Relaxed structures: Cu5Si2S7

In Cu5Si2S7, one Si atom in 4 was replaced by Zn, Ga or As. All runs used one cell of 28 atoms, in which the atoms and the lattice relaxed.

Zn substituting for Si in Cu5Si2S7 (P1), 1 in 4, relaxed in r2SCAN:
28
Lattice="5.7862 -2.6379 -0.0064 4.5986 2.6357 8.0564 -1.1887 -5.2804 8.0671" pbc="T T T"
S 0.515 -1.404 1.71
Cu 1.137 -0.102 3.459
S 5.166 -1.327 3.937
Cu 3.477 -2.735 4.547
S 1.697 -1.442 5.225
Si 0.007 -2.61 5.784
Zn 5.75 0.023 5.794
S 4.124 -4.013 6.302
S 3.94 1.311 6.344
Cu 2.321 -5.284 6.863
Cu 2.29 -0.039 6.98
S 0.525 -3.948 7.379
S 6.331 -1.388 7.493
Cu 10.317 -0.004 8.022
Cu 4.643 -2.702 8.105
S 2.828 -6.544 8.699
S 2.901 -1.35 8.76
Cu 1.103 -2.725 9.231
Cu 6.883 -0.057 9.181
S 5.099 -4.102 9.847
Si 3.445 0.013 10.327
Si 3.414 -5.331 10.37
S 1.745 -4.104 10.932
S 7.539 -1.45 10.874
Cu 5.785 -2.735 11.509
S 4.036 -1.254 12.079
Cu 2.231 -2.702 12.669
S 6.352 -3.992 13.241

Zn substituting for Si in Cu5Si2S7 (P1), 1 in 4, relaxed in PBEsol:
28
Lattice="5.7477 -2.6111 0.0003 4.5768 2.6079 8.0076 -1.1712 -5.2261 8.0119" pbc="T T T"
S 0.532 -1.374 1.689
Cu 1.132 -0.103 3.438
S 5.142 -1.332 3.929
Cu 3.458 -2.708 4.519
S 1.709 -1.416 5.184
Si 5.76 -5.198 5.752
Zn 5.716 0.022 5.764
S 4.083 -3.958 6.272
S 3.914 1.303 6.307
Cu 2.314 -5.228 6.827
Cu 2.28 -0.05 6.929
S 0.536 -3.927 7.355
S 6.299 -1.379 7.457
Cu 10.263 -0.002 7.984
Cu 4.614 -2.679 8.058
S 2.816 -6.494 8.627
S 2.882 -1.353 8.676
Cu 6.851 -0.057 9.134
Cu 1.111 -2.699 9.17
S 5.098 -4.046 9.78
Si 3.404 -5.274 10.302
Si 3.431 0.011 10.253
S 7.48 -1.425 10.815
S 1.729 -4.047 10.871
Cu 5.744 -2.696 11.445
S 4.02 -1.271 12.001
Cu 2.256 -2.658 12.577
S 6.33 -3.948 13.159

Zn substituting for Si in Cu5Si2S7 (P1), 1 in 4, relaxed in HSE06:
28
Lattice="5.7979 -2.6942 -0.0223 4.5895 2.7002 8.0255 -1.2115 -5.3891 8.0437" pbc="T T T"
S 0.506 -1.443 1.698
Cu 1.134 -0.108 3.447
S 5.163 -1.349 3.899
Cu 3.469 -2.794 4.523
S 1.674 -1.489 5.217
Si 5.793 -5.345 5.749
Zn 5.701 0.033 5.747
S 4.144 -4.102 6.275
S 3.883 1.354 6.323
Cu 2.3 -5.388 6.804
Cu 8.055 -2.73 6.967
S 0.506 -4.006 7.339
S 6.326 -1.383 7.448
Cu 10.315 0.011 7.971
Cu 4.673 -2.754 8.089
S 2.818 -6.651 8.66
S 2.929 -1.357 8.758
Cu 6.88 -0.031 9.137
Cu 1.096 -2.782 9.207
S 5.088 -4.214 9.833
Si 3.406 -5.453 10.328
Si 3.45 0.029 10.302
S 7.558 -1.492 10.812
S 1.753 -4.224 10.889
Cu 5.798 -2.781 11.441
S 4.015 -1.223 12.047
Cu 7.924 -5.473 12.591
S 6.308 -4.087 13.181

Ga substituting for Si in Cu5Si2S7 (P1), 1 in 4, relaxed in r2SCAN:
28
Lattice="5.7872 -2.6424 -0.0091 4.5969 2.643 8.0516 -1.1901 -5.2838 8.0597" pbc="T T T"
S 0.508 -1.408 1.722
Cu 1.14 -0.108 3.465
S 5.168 -1.318 3.946
Cu 3.465 -2.745 4.553
S 1.695 -1.449 5.22
Si 5.788 -5.256 5.772
Ga 5.767 0.031 5.788
S 4.118 -4.028 6.298
S 3.978 1.3 6.331
Cu 2.325 -5.299 6.882
Cu 2.302 -0.057 6.954
S 0.531 -3.949 7.371
S 6.336 -1.378 7.465
Cu 10.342 0.002 8.03
Cu 4.618 -2.685 8.088
S 2.841 -6.564 8.709
S 2.883 -1.337 8.757
Cu 1.09 -2.713 9.214
Cu 6.881 -0.047 9.183
S 5.092 -4.087 9.826
Si 3.408 -5.306 10.344
Si 9.218 -2.621 10.313
S 1.732 -4.104 10.911
S 7.527 -1.45 10.87
Cu 5.755 -2.726 11.505
S 4.025 -1.248 12.071
Cu 2.256 -2.712 12.632
S 6.353 -4.011 13.232

Ga substituting for Si in Cu5Si2S7 (P1), 1 in 4, relaxed in PBEsol:
28
Lattice="5.7499 -2.6154 -0.0029 4.5757 2.6157 8.0057 -1.1744 -5.2308 8.0085" pbc="T T T"
S 0.526 -1.379 1.7
Cu 1.133 -0.107 3.445
S 5.142 -1.328 3.932
Cu 3.449 -2.716 4.526
S 1.706 -1.423 5.182
Si 5.755 -5.205 5.747
Ga 5.736 0.032 5.764
S 4.078 -3.972 6.272
S 3.943 1.299 6.3
Cu 2.316 -5.245 6.845
Cu 2.292 -0.066 6.907
S 0.541 -3.928 7.35
S 6.307 -1.378 7.443
Cu 4.59 -2.663 8.045
Cu 10.286 0.006 7.993
S 2.826 -6.513 8.637
S 2.864 -1.342 8.679
Cu 6.85 -0.046 9.137
Cu 1.095 -2.689 9.158
S 5.09 -4.033 9.763
Si 3.397 -5.252 10.28
Si 3.419 0.02 10.252
S 7.471 -1.424 10.815
S 1.714 -4.049 10.854
Cu 5.718 -2.689 11.442
S 4.01 -1.262 11.998
Cu 2.273 -2.673 12.547
S 6.339 -3.96 13.15

Ga substituting for Si in Cu5Si2S7 (P1), 1 in 4, relaxed in HSE06:
28
Lattice="5.8139 -2.689 -0.0233 4.5985 2.6901 8.0315 -1.2129 -5.3717 8.0503" pbc="T T T"
S 0.491 -1.445 1.718
Cu 1.141 -0.114 3.457
S 5.18 -1.322 3.921
Cu 3.468 -2.792 4.537
S 1.678 -1.488 5.218
Si 5.807 -5.336 5.75
Ga 5.764 0.031 5.75
S 4.15 -4.104 6.277
S 3.98 1.311 6.31
Cu 2.327 -5.382 6.846
Cu 2.292 -0.049 6.961
S 0.512 -3.999 7.336
S 6.341 -1.375 7.423
Cu 10.362 0 7.995
Cu 4.64 -2.726 8.075
S 2.838 -6.653 8.696
S 2.895 -1.342 8.767
Cu 1.071 -2.759 9.198
Cu 6.888 -0.038 9.158
S 5.081 -4.177 9.817
Si 3.401 -5.399 10.323
Si 9.243 -2.66 10.288
S 7.556 -1.492 10.832
S 1.736 -4.197 10.89
Cu 5.772 -2.774 11.465
S 4.014 -1.225 12.054
Cu 2.2 -2.772 12.612
S 6.336 -4.097 13.195

As substituting for Si in Cu5Si2S7 (P1), 1 in 4, relaxed in r2SCAN:
28
Lattice="5.7751 -2.6271 -0.0178 4.5912 2.6626 8.1416 -1.1927 -5.238 8.1244" pbc="T T T"
S 0.48 -1.41 1.743
Cu 1.106 -0.094 3.481
S 5.129 -1.348 3.888
Cu 3.451 -2.712 4.545
S 1.692 -1.407 5.259
Si 5.775 -5.195 5.803
As 5.78 0.031 5.857
S 4.113 -3.967 6.328
S 4.046 1.32 6.431
Cu 2.332 -5.21 6.951
Cu 2.322 -0.034 7.011
S 0.524 -3.887 7.414
S 6.367 -1.322 7.565
Cu 4.558 -7.823 8.13
Cu 4.609 -2.626 8.144
S 2.813 -6.509 8.775
S 2.869 -1.293 8.848
Cu 1.074 -2.663 9.277
Cu 6.87 -0.025 9.333
S 5.073 -4.019 9.904
Si 3.376 -5.218 10.375
Si 9.184 -2.588 10.413
S 1.712 -4.041 10.993
S 7.475 -1.446 10.989
Cu 5.713 -2.734 11.664
S 4.01 -1.2 12.206
Cu 2.282 -2.693 12.752
S 6.363 -3.963 13.418

As substituting for Si in Cu5Si2S7 (P1), 1 in 4, relaxed in PBEsol:
28
Lattice="5.7394 -2.6023 -0.0125 4.5674 2.6313 8.0903 -1.1786 -5.1896 8.073" pbc="T T T"
S 0.496 -1.379 1.722
Cu 1.107 -0.099 3.463
S 5.103 -1.354 3.872
Cu 3.431 -2.69 4.528
S 1.702 -1.385 5.222
Si 5.743 -5.15 5.778
As 5.744 0.019 5.82
S 4.074 -3.917 6.303
S 4 1.319 6.394
Cu 2.32 -5.167 6.913
Cu 2.313 -0.042 6.962
S 0.533 -3.869 7.393
S 6.339 -1.334 7.543
Cu 4.537 -7.753 8.08
Cu 4.586 -2.605 8.097
S 2.798 -6.466 8.704
S 2.85 -1.303 8.767
Cu 1.077 -2.643 9.219
Cu 6.834 -0.026 9.277
S 5.07 -3.97 9.838
Si 3.364 -5.168 10.308
Si 9.133 -2.569 10.345
S 1.691 -3.992 10.93
S 7.419 -1.425 10.93
Cu 5.676 -2.704 11.595
S 3.994 -1.217 12.127
Cu 2.285 -2.667 12.666
S 6.351 -3.918 13.326

As substituting for Si in Cu5Si2S7 (P1), 1 in 4, relaxed in HSE06:
28
Lattice="5.8002 -2.6696 -0.032 4.5796 2.6807 8.0984 -1.2247 -5.3376 8.122" pbc="T T T"
S 0.453 -1.44 1.768
Cu 1.11 -0.116 3.506
S 5.171 -1.282 3.965
Cu 3.458 -2.78 4.559
S 1.671 -1.482 5.254
Si -0.016 -2.636 5.81
As 5.785 0.026 5.793
S 4.121 -4.097 6.307
S 4.072 1.277 6.348
Cu 2.329 -5.346 6.978
Cu 2.308 -0.069 6.974
S 0.505 -3.971 7.375
S 6.34 -1.335 7.43
Cu 4.579 -7.977 8.115
Cu 4.558 -2.691 8.104
S 2.827 -6.646 8.826
S 2.842 -1.307 8.84
Cu 6.834 -5.387 9.212
Cu 6.842 -0.04 9.27
S 5.043 -4.106 9.873
Si 3.356 -5.285 10.36
Si 9.177 -2.637 10.367
S 7.482 -1.491 10.933
S 1.678 -4.149 10.953
Cu 5.693 -2.773 11.614
S 3.974 -1.216 12.156
Cu 2.268 -2.76 12.676
S 6.308 -4.108 13.36
